Relaxed structures: R3m BaTiO3(11-20) on P-42m AgIn5Se8(001)

3 cells of BaTiO3(11-20) on 2 of AgIn5Se8(001), with [1-102] along [010]; the film is strained by +2.6% and −3.2% in the plane and +1.2% along its normal. The learned potential PET-MAD placed the film on the substrate, for up to three pairs of terminations. DFT then relaxed up to 6 Å on each side of the interface, with the rest of the substrate held and the rest of the film rigid, and the same atoms of each slab alone.

The interface (4 Ag, 21 Ba, 20 In, 63 O, 32 Se and 21 Ti atoms), relaxed in r2SCAN+rVV10:
161
Lattice="0 5.8092 0 -11.6184 0 0 0 0 56" pbc="T T F"
Ag -0.003 0.003 6.544
Se -7.252 1.457 6.681
Se -1.731 1.735 6.741
Se -9.887 4.085 6.74
Se -4.375 4.37 6.676
In -8.605 0.021 8.239
In -5.807 2.91 8.183
In -3.013 5.795 8.236
In -11.617 2.909 8.285
Se -10.284 1.287 9.914
Se -4.516 1.35 9.936
Se -7.105 4.465 9.938
Se -1.339 4.527 9.914
In -8.714 2.905 11.247
In -2.905 2.905 11.247
Se -7.115 1.306 12.554
Se -1.306 1.306 12.554
Se -10.313 4.504 12.554
Se -4.504 4.504 12.554
In -8.714 0 14.236
In -2.905 0 14.236
In -5.809 2.905 14.236
In 0 2.905 14.236
Se -10.017 1.601 15.751
Se -4.208 1.601 15.751
Se -7.41 4.208 15.751
Se -1.601 4.208 15.751
Ag -5.809 0 17.114
Ag 0 0 17.114
Se -7.41 1.601 18.477
Se -1.601 1.601 18.477
Se -10.017 4.208 18.477
Se -4.208 4.208 18.477
In -8.714 0 19.992
In -2.905 0 19.992
In -5.809 2.905 19.992
In 0 2.905 19.992
Se -10.313 1.306 21.674
Se -4.504 1.306 21.674
Se -7.115 4.504 21.674
Se -1.306 4.504 21.674
In -8.714 2.905 22.981
In -2.905 2.905 22.981
Se -7.089 1.279 24.227
Se -1.318 1.347 24.339
Se -10.29 4.511 24.269
Se -4.423 4.597 24.311
In -5.805 2.94 25.824
In -8.714 0.042 25.944
In -11.593 2.952 25.996
In -2.814 5.804 26.095
Se -10.173 1.426 27.442
Se -4.175 1.782 27.414
Se -7.497 4.062 27.424
Se -1.364 4.37 27.616
Ag -5.954 0.147 28.085
O -7.224 0.814 29.928
O -3.37 0.737 29.974
O -11.206 0.864 30.069
Ba -9.197 2.281 30.894
Ba -5.32 2.261 31.049
Ba -1.497 2.283 30.976
O -5.351 4.933 31.083
O -9.202 4.985 31.081
O -1.459 4.955 31.191
Ti -11.159 5.397 31.234
Ti -7.279 5.378 31.194
Ti -3.391 5.363 31.232
O -11.118 3.504 32.5
O -7.284 3.546 32.51
O -3.417 3.543 32.537
O -7.267 0.705 32.588
O -3.424 0.711 32.624
O -11.135 0.67 32.683
Ti -11.14 2.35 33.937
O -9.198 2.133 33.981
O -5.344 2.142 33.967
O -1.469 2.147 33.964
Ti -7.285 2.365 33.95
Ti -3.4 2.355 33.965
Ba -9.209 5.146 34.022
Ba -5.345 5.149 34.025
Ba -1.467 5.146 34.033
O -11.14 3.598 35.338
O -7.269 3.601 35.345
O -3.404 3.6 35.357
O -11.144 0.682 35.492
O -7.268 0.677 35.477
O -3.4 0.684 35.48
Ba -9.22 2.258 36.854
Ba -5.348 2.258 36.854
Ba -1.475 2.258 36.854
O -9.19 5.037 36.854
O -5.318 5.037 36.854
O -1.445 5.037 36.854
Ti -11.177 5.253 36.854
Ti -7.304 5.253 36.854
Ti -3.432 5.253 36.854
O -11.14 0.687 38.242
O -7.267 0.687 38.242
O -3.395 0.687 38.242
O -11.14 3.592 38.326
O -7.267 3.592 38.326
O -3.394 3.592 38.326
O -9.19 2.132 39.714
O -5.318 2.132 39.714
O -1.445 2.132 39.714
Ti -11.177 2.349 39.714
Ti -7.304 2.349 39.714
Ti -3.432 2.349 39.714
Ba -9.22 5.162 39.714
Ba -5.348 5.162 39.714
Ba -1.475 5.162 39.714
O -11.14 3.592 41.102
O -7.267 3.592 41.102
O -3.395 3.592 41.102
O -11.14 0.688 41.186
O -7.267 0.688 41.186
O -3.394 0.688 41.186
Ba -9.22 2.258 42.573
Ba -5.348 2.258 42.573
Ba -1.475 2.258 42.573
O -9.19 5.037 42.573
O -5.318 5.037 42.573
O -1.445 5.037 42.573
Ti -11.177 5.253 42.573
Ti -7.304 5.253 42.573
Ti -3.432 5.253 42.573
O -11.14 0.687 43.961
O -7.267 0.687 43.961
O -3.395 0.687 43.961
O -11.14 3.592 44.045
O -7.267 3.592 44.045
O -3.394 3.592 44.045
Ba -9.213 5.16 45.409
Ba -5.341 5.16 45.409
Ba -1.468 5.16 45.409
O -9.203 2.144 45.451
O -5.33 2.144 45.451
O -1.457 2.144 45.451
Ti -11.156 2.367 45.458
Ti -7.284 2.367 45.458
Ti -3.411 2.367 45.458
O -11.144 0.715 46.829
O -7.271 0.715 46.829
O -3.399 0.715 46.829
O -11.144 3.55 46.875
O -7.271 3.55 46.875
O -3.398 3.55 46.875
Ti -11.146 5.425 48.268
Ti -7.273 5.425 48.268
Ti -3.4 5.425 48.268
Ba -9.209 2.282 48.375
Ba -5.336 2.282 48.375
Ba -1.463 2.282 48.375
O -9.206 4.955 48.371
O -5.333 4.955 48.371
O -1.461 4.955 48.371
O -11.144 0.86 49.471
O -7.271 0.86 49.471
O -3.399 0.86 49.471

The slab of P-42m AgIn5Se8(001) alone (4 Ag, 20 In and 32 Se atoms), relaxed in r2SCAN+rVV10:
56
Lattice="0 5.8092 0 -11.6184 0 0 0 0 34.56" pbc="T T F"
Ag -0.003 0.003 6.705
Se -7.252 1.457 6.842
Se -4.375 4.37 6.837
Se -1.731 1.735 6.902
Se -9.887 4.085 6.901
In -5.807 2.91 8.344
In -8.605 0.021 8.4
In -11.617 2.909 8.446
In -3.013 5.795 8.397
Se -10.284 1.287 10.075
Se -4.516 1.35 10.097
Se -7.105 4.465 10.099
Se -1.339 4.527 10.075
In -8.714 2.905 11.408
In -2.905 2.905 11.408
Se -7.115 1.306 12.715
Se -1.306 1.306 12.715
Se -10.313 4.504 12.715
Se -4.504 4.504 12.715
In -8.714 0 14.397
In -2.905 0 14.397
In -5.809 2.905 14.397
In 0 2.905 14.397
Se -10.017 1.601 15.912
Se -4.208 1.601 15.912
Se -7.41 4.208 15.912
Se -1.601 4.208 15.912
Ag -5.809 0 17.275
Ag 0 0 17.275
Se -7.41 1.601 18.638
Se -1.601 1.601 18.638
Se -10.017 4.208 18.638
Se -4.208 4.208 18.638
In -8.714 0 20.153
In -2.905 0 20.153
In -5.809 2.905 20.153
In 0 2.905 20.153
Se -10.313 1.306 21.835
Se -4.504 1.306 21.835
Se -7.115 4.504 21.835
Se -1.306 4.504 21.835
In -8.714 2.905 23.142
In -2.905 2.905 23.142
Se -7.147 1.283 24.477
Se -1.296 1.345 24.454
Se -10.325 4.462 24.453
Se -4.473 4.523 24.477
In -5.809 2.901 26.105
In -8.823 0.013 26.153
In -0.001 2.903 26.205
In -2.798 5.789 26.153
Se -4.076 1.728 27.649
Se -7.538 4.08 27.649
Se -10.173 1.453 27.708
Se -1.437 4.36 27.711
Ag -5.81 0.002 27.855

The strained slab of R3m BaTiO3(11-20) alone (21 Ba, 63 O and 21 Ti atoms), relaxed in r2SCAN+rVV10:
105
Lattice="0 5.8092 0 -11.6184 0 0 0 0 33.6" pbc="T T F"
O -11.143 0.847 7.049
O -7.27 0.847 7.049
O -3.398 0.845 7.048
Ba -9.207 2.271 8.147
Ba -5.334 2.271 8.146
Ba -1.462 2.271 8.147
O -9.207 4.954 8.168
O -5.334 4.954 8.168
O -1.461 4.954 8.168
Ti -11.143 5.415 8.255
Ti -7.271 5.414 8.255
Ti -3.398 5.414 8.255
O -11.143 3.54 9.631
O -7.27 3.54 9.631
O -3.397 3.54 9.631
O -11.143 0.707 9.695
O -7.27 0.707 9.695
O -3.397 0.708 9.695
O -9.206 2.136 11.062
O -5.333 2.136 11.062
O -1.46 2.136 11.062
Ti -11.145 2.359 11.056
Ti -7.272 2.359 11.056
Ti -3.399 2.359 11.056
Ba -9.209 5.15 11.1
Ba -5.336 5.15 11.1
Ba -1.463 5.15 11.1
O -11.14 3.601 12.446
O -7.267 3.601 12.445
O -3.394 3.601 12.445
O -11.14 0.681 12.568
O -7.267 0.681 12.567
O -3.394 0.681 12.567
Ba -9.217 2.259 13.944
Ba -5.344 2.259 13.944
Ba -1.471 2.259 13.944
O -9.187 5.038 13.944
O -5.314 5.038 13.944
O -1.441 5.038 13.944
Ti -11.174 5.254 13.944
Ti -7.301 5.254 13.944
Ti -3.428 5.254 13.944
O -11.136 0.688 15.332
O -7.264 0.688 15.332
O -3.391 0.688 15.332
O -11.136 3.593 15.416
O -7.263 3.593 15.416
O -3.391 3.593 15.416
O -9.187 2.133 16.804
O -5.314 2.133 16.804
O -1.441 2.133 16.804
Ti -11.174 2.349 16.804
Ti -7.301 2.349 16.804
Ti -3.428 2.349 16.804
Ba -9.217 5.163 16.804
Ba -5.344 5.163 16.804
Ba -1.471 5.163 16.804
O -11.136 3.592 18.192
O -7.264 3.592 18.192
O -3.391 3.592 18.192
O -11.136 0.688 18.276
O -7.263 0.688 18.276
O -3.391 0.688 18.276
Ba -9.217 2.259 19.664
Ba -5.344 2.259 19.664
Ba -1.471 2.259 19.664
O -9.187 5.038 19.664
O -5.314 5.038 19.664
O -1.441 5.038 19.664
Ti -11.174 5.254 19.663
Ti -7.301 5.254 19.663
Ti -3.428 5.254 19.663
O -11.136 0.688 21.052
O -7.264 0.688 21.052
O -3.391 0.688 21.052
O -11.136 3.593 21.136
O -7.263 3.593 21.136
O -3.391 3.593 21.136
O -9.199 2.145 22.541
O -5.326 2.145 22.541
O -1.454 2.145 22.541
Ti -11.153 2.368 22.548
Ti -7.28 2.368 22.548
Ti -3.407 2.368 22.548
Ba -9.21 5.161 22.499
Ba -5.337 5.161 22.499
Ba -1.464 5.161 22.499
O -11.14 0.716 23.919
O -7.268 0.716 23.919
O -3.395 0.716 23.919
O -11.14 3.551 23.965
O -7.267 3.551 23.965
O -3.394 3.551 23.965
Ti -11.142 5.425 25.358
Ti -7.27 5.425 25.358
Ti -3.397 5.425 25.358
Ba -9.205 2.283 25.465
Ba -5.332 2.283 25.465
Ba -1.46 2.283 25.465
O -9.203 4.956 25.461
O -5.33 4.956 25.461
O -1.457 4.956 25.461
O -11.14 0.86 26.561
O -7.268 0.86 26.561
O -3.395 0.86 26.561
